Relaxed structures from a DFT study of these cases:
- bis(acetylacetonato)dicarbonylruthenium adsorbed on β-Si3N4(0001) with 6.0 OH and 6.0 NH per nm²
- the reaction O-H* + Ru(acac)2(CO)2 → O-Ru(acac)(CO)2* + Hacac (Ru(acac)2(CO)2 = bis(acetylacetonato)dicarbonylruthenium) on β-Si3N4(0001) with 6.0 OH and 6.0 NH per nm²
- the reaction Ru(acac)2(CO)2 → Ru(acac)2(CO)* + CO (Ru(acac)2(CO)2 = bis(acetylacetonato)dicarbonylruthenium) on β-Si3N4(0001) with 6.0 OH and 6.0 NH per nm²

They can include metastable forms and reference structures, such as a clean host or a free molecule. Learned potentials proposed many of the starting structures, and made any amorphous part.

A slab (C11H50N60O14RuSi45), relaxed in r2SCAN+rVV10 with the first 60 atoms held:
181
Lattice="13.1581 0 0 -6.5791 11.3953 0 0 0 30" pbc="T T F"
H 10.907 0.976 6
H 6.859 1.361 6
H 1.971 1.461 6
H 4.328 4.775 6
H 0.28 5.159 6
H 8.55 5.26 6
H -2.251 8.573 6
H 6.859 8.958 6
H 1.971 9.058 6
H 4.546 1.866 6.36
H -0.657 2.727 6.36
H 9.268 3.005 6.359
H -2.033 5.664 6.36
H 5.922 6.525 6.36
H 2.69 6.803 6.359
H 4.546 9.463 6.36
H -0.657 10.323 6.36
H -3.89 10.602 6.359
N 8.772 0 7.197
Si 10.487 0.212 7.197
Si 7.731 1.378 7.197
Si 1.52 2.207 7.197
N -0.203 2.392 7.197
N 4.609 2.426 7.197
N 8.752 2.779 7.197
N 2.193 3.798 7.197
Si 3.908 4.011 7.197
Si 1.152 5.177 7.197
Si 8.099 6.006 7.197
N -1.97 6.225 7.197
N 6.376 6.19 7.197
N 2.173 6.577 7.197
N -4.386 7.597 7.197
Si -2.672 7.809 7.197
Si 7.731 8.975 7.197
Si 1.52 9.804 7.197
N -0.203 9.989 7.197
N 4.609 10.023 7.197
N -4.406 10.375 7.197
N 4.386 0 8.649
N 10.985 1.02 8.649
N 1.97 1.372 8.649
N 6.782 1.406 8.649
Si 5.059 1.591 8.649
Si -1.152 2.42 8.649
Si 9.251 3.586 8.649
N -2.193 3.798 8.649
N 4.406 4.818 8.649
N 0.203 5.205 8.649
N 8.549 5.171 8.649
Si -1.52 5.39 8.649
Si 5.427 6.218 8.649
Si 2.672 7.384 8.649
N 4.386 7.597 8.649
N -2.173 8.617 8.649
N 1.97 8.969 8.649
N 6.782 9.003 8.649
Si 5.059 9.188 8.649
Si -1.152 10.017 8.649
Si -3.908 11.183 8.649
N 8.772 0.004 10.123
Si 10.491 0.198 10.089
Si 7.736 1.393 10.098
Si 1.514 2.211 10.104
N -0.215 2.398 10.097
N 4.611 2.407 10.1
N 8.764 2.792 10.101
N 2.196 3.8 10.111
Si 3.914 3.998 10.1
Si 1.158 5.185 10.097
Si 8.08 6.008 10.099
N -1.965 6.208 10.098
N 6.354 6.191 10.102
N 2.176 6.594 10.104
N -4.383 7.594 10.116
Si -2.664 7.796 10.101
Si 7.743 8.983 10.09
Si 1.505 9.808 10.105
N -0.221 9.992 10.105
N 4.612 10.008 10.094
N -4.397 10.39 10.1
N 11.001 1.002 11.535
N 6.795 1.431 11.549
Si -1.169 2.423 11.544
N 0.209 5.183 11.537
N 6.793 8.99 11.526
Si 5.079 9.171 11.545
N 1.946 1.384 11.566
Si 5.068 1.583 11.564
Si 9.236 3.608 11.565
N 4.412 4.79 11.553
N 8.514 5.173 11.552
Si -1.503 5.391 11.563
Si 5.406 6.201 11.567
Si 2.652 7.406 11.572
N -2.164 8.59 11.554
N 1.963 8.995 11.564
Si -1.166 9.998 11.573
Si -3.925 11.197 11.571
N 10.956 3.803 11.66
N 4.377 7.595 11.657
N -2.197 11.391 11.669
N 2.108 6.552 12.938
N 4.572 10.042 12.943
N -4.45 10.317 12.931
Si 10.466 0.209 12.974
Si 7.723 1.367 13.017
Si 1.522 2.21 13.035
N -0.197 2.426 12.991
N 4.541 2.442 12.966
N 8.747 2.74 12.974
Si 3.869 4.033 13.024
Si 1.143 5.165 13.007
Si 8.107 6.007 13.022
N -2.013 6.249 12.963
N 6.402 6.207 12.974
Si -2.697 7.824 13.024
Si 7.725 8.939 12.989
Si 1.547 9.817 13.033
N -0.156 10.006 12.979
N 2.175 3.797 13.118
N 8.765 7.584 13.143
N 8.778 0.018 13.16
H 4.099 1.815 13.637
H -0.447 3.223 13.585
H -2.436 5.627 13.65
H 6.097 6.924 13.633
H 4.148 9.41 13.619
H -0.479 10.706 13.646
H 9.494 2.677 13.663
H 2.49 6.887 13.815
H -3.922 10.526 13.771
H 11.943 1.532 13.89
O 11.073 1.123 14.205
H 5.97 1.949 14.164
H 5.266 5.183 14.234
O 6.703 1.318 14.289
H 8.425 4.237 14.282
O 4.36 4.848 14.345
O 0.182 5.078 14.323
O 8.62 5.185 14.337
H -0.51 5.752 14.349
O -2.233 8.659 14.346
H -1.308 8.943 14.286
O 6.734 8.874 14.286
O 2.095 9 14.346
H 6.054 9.563 14.264
O 2.001 1.387 14.359
H 1.328 1.023 14.962
H 2.484 9.561 15.046
H 3.868 7.579 15.951
H -4.529 9.537 16.13
O -0.051 0.267 16.226
O 3.912 10.361 16.17
Ru 11.157 0.988 16.332
O 9.199 1.532 16.338
C -1.523 2.725 16.543
H 7.129 3.039 16.665
O -1.282 3.843 16.723
C 4.601 9.427 16.73
C 6.839 10.533 16.739
H 6.548 1.392 16.774
H -4.275 11.176 16.781
C 3.895 8.114 16.906
C -4.852 10.258 16.887
C 5.938 9.522 17.107
H 2.861 8.278 17.213
C 7.143 2.145 17.291
C 8.554 1.652 17.432
H 6.378 8.636 17.543
H 4.4 7.475 17.627
H -4.645 9.809 17.859
O 11.282 0.658 18.303
H 6.693 2.368 18.256
C 9.034 1.355 18.716
C 10.292 0.866 19.079
H 8.332 1.499 19.526
C 10.57 0.532 20.517
H 4.268 10.874 20.592
H 11.427 1.113 20.864
H 9.715 0.726 21.159

A slab (C12H50N60O15RuSi45), relaxed in r2SCAN+rVV10 with the first 60 atoms held:
183
Lattice="13.1581 0 0 -6.5791 11.3953 0 0 0 30" pbc="T T F"
H 10.907 0.976 6
H 6.859 1.361 6
H 1.971 1.461 6
H 4.328 4.775 6
H 0.28 5.159 6
H 8.55 5.26 6
H -2.251 8.573 6
H 6.859 8.958 6
H 1.971 9.058 6
H 4.546 1.866 6.36
H -0.657 2.727 6.36
H 9.268 3.005 6.359
H -2.033 5.664 6.36
H 5.922 6.525 6.36
H 2.69 6.803 6.359
H 4.546 9.463 6.36
H -0.657 10.323 6.36
H -3.89 10.602 6.359
N 8.772 0 7.197
Si 10.487 0.212 7.197
Si 7.731 1.378 7.197
Si 1.52 2.207 7.197
N -0.203 2.392 7.197
N 4.609 2.426 7.197
N 8.752 2.779 7.197
N 2.193 3.798 7.197
Si 3.908 4.011 7.197
Si 1.152 5.177 7.197
Si 8.099 6.006 7.197
N -1.97 6.225 7.197
N 6.376 6.19 7.197
N 2.173 6.577 7.197
N -4.386 7.597 7.197
Si -2.672 7.809 7.197
Si 7.731 8.975 7.197
Si 1.52 9.804 7.197
N -0.203 9.989 7.197
N 4.609 10.023 7.197
N -4.406 10.375 7.197
N 4.386 0 8.649
N 10.985 1.02 8.649
N 1.97 1.372 8.649
N 6.782 1.406 8.649
Si 5.059 1.591 8.649
Si -1.152 2.42 8.649
Si 9.251 3.586 8.649
N -2.193 3.798 8.649
N 4.406 4.818 8.649
N 0.203 5.205 8.649
N 8.549 5.171 8.649
Si -1.52 5.39 8.649
Si 5.427 6.218 8.649
Si 2.672 7.384 8.649
N 4.386 7.597 8.649
N -2.173 8.617 8.649
N 1.97 8.969 8.649
N 6.782 9.003 8.649
Si 5.059 9.188 8.649
Si -1.152 10.017 8.649
Si -3.908 11.183 8.649
N 8.776 -0.001 10.121
Si 10.496 0.2 10.1
Si 7.74 1.387 10.104
Si 1.503 2.207 10.103
N -0.222 2.396 10.101
N 4.618 2.413 10.102
N 8.76 2.793 10.102
N 2.189 3.796 10.117
Si 3.908 3.999 10.095
Si 1.158 5.187 10.099
Si 8.085 6.009 10.099
N -1.968 6.206 10.101
N 6.36 6.195 10.097
N 2.182 6.589 10.095
N -4.385 7.598 10.122
Si -2.664 7.795 10.099
Si 7.743 8.992 10.098
Si 1.506 9.807 10.094
N -0.219 9.992 10.097
N 4.616 10.007 10.098
N -4.39 10.391 10.103
N 4.386 4.816 11.536
N 1.942 8.97 11.542
N 11.004 0.989 11.556
N 1.942 1.378 11.557
N 6.806 1.401 11.563
Si 5.083 1.594 11.568
Si -1.161 2.407 11.567
Si 9.24 3.607 11.567
N 0.218 5.234 11.553
N 8.518 5.178 11.556
Si -1.504 5.383 11.565
Si 5.406 6.204 11.551
Si 2.669 7.402 11.551
N 4.387 7.6 11.647
N -2.158 8.586 11.552
N 6.803 9.031 11.551
Si 5.083 9.181 11.555
Si -1.165 10.002 11.557
Si -3.906 11.21 11.567
N 4.394 0 11.655
N 10.962 3.797 11.657
N 4.59 2.484 12.927
Si 10.483 0.206 13.018
Si 7.735 1.361 13.024
Si 1.549 2.22 13.033
N -0.163 2.431 12.97
N 8.762 2.73 12.97
Si 3.891 4.021 13.006
Si 1.155 5.167 13.018
Si 8.1 6.023 13.018
N -2.022 6.233 12.972
N 6.399 6.229 12.959
N 2.191 6.538 12.965
Si -2.689 7.813 13.019
Si 7.736 8.965 13.018
Si 1.543 9.811 13.005
N -0.164 10.019 12.966
N 4.567 10.019 12.967
N -4.391 10.334 12.971
N 2.193 3.809 13.148
N -4.389 7.601 13.151
N 2.206 11.388 13.156
H 9.531 2.679 13.634
H -0.48 3.132 13.64
H -2.464 5.606 13.644
H 2.978 6.417 13.604
H 6.09 6.944 13.617
H 4.078 9.397 13.611
H -3.622 10.251 13.636
H -0.468 10.76 13.596
H 4.704 1.99 13.804
H 1.904 7.989 14.136
H 11.873 1.395 14.216
H 5.277 5.195 14.209
H -1.298 9.008 14.194
H 5.99 9.555 14.176
H 1.847 0.437 14.252
O 10.978 1.029 14.336
O 6.724 1.344 14.311
O 4.358 4.893 14.31
O 0.201 5.159 14.337
H -0.559 5.757 14.258
O -2.208 8.681 14.317
O 2.062 8.942 14.288
O 6.742 8.949 14.317
O 2.008 1.388 14.353
H 8.323 4.289 14.359
O 8.58 5.221 14.351
H 7.188 1.299 15.179
O 10.941 3.771 15.25
H 0.061 10.612 15.776
C 10.314 3.252 16.065
H 5.136 3.991 16.514
O 8.25 1.053 16.558
H 0.875 9.277 16.624
C 0.64 10.336 16.657
H 6.083 10.597 16.744
C 1.861 11.192 16.787
H 5.974 5.413 17.109
O 7.763 3.659 17.187
H 3.1 9.543 17.199
C 3.063 10.623 17.177
C 5.581 4.44 17.406
Ru 9.42 2.504 17.499
H 0.005 10.542 17.525
C 4.245 11.302 17.525
O 10.952 1.151 17.74
C 5.512 10.514 17.675
C 6.703 3.574 17.892
H 5.319 9.458 17.855
H 4.801 4.562 18.154
C 10.265 3.777 18.546
H 6.123 10.933 18.473
C 6.503 2.764 19.017
O 8.585 1.613 19.167
O -2.384 4.565 19.204
H 5.536 2.842 19.493
C 7.407 1.86 19.582
H 7.179 0.017 20.619
C 7.003 1.078 20.799
H 5.963 1.238 21.071
H 7.642 1.368 21.636
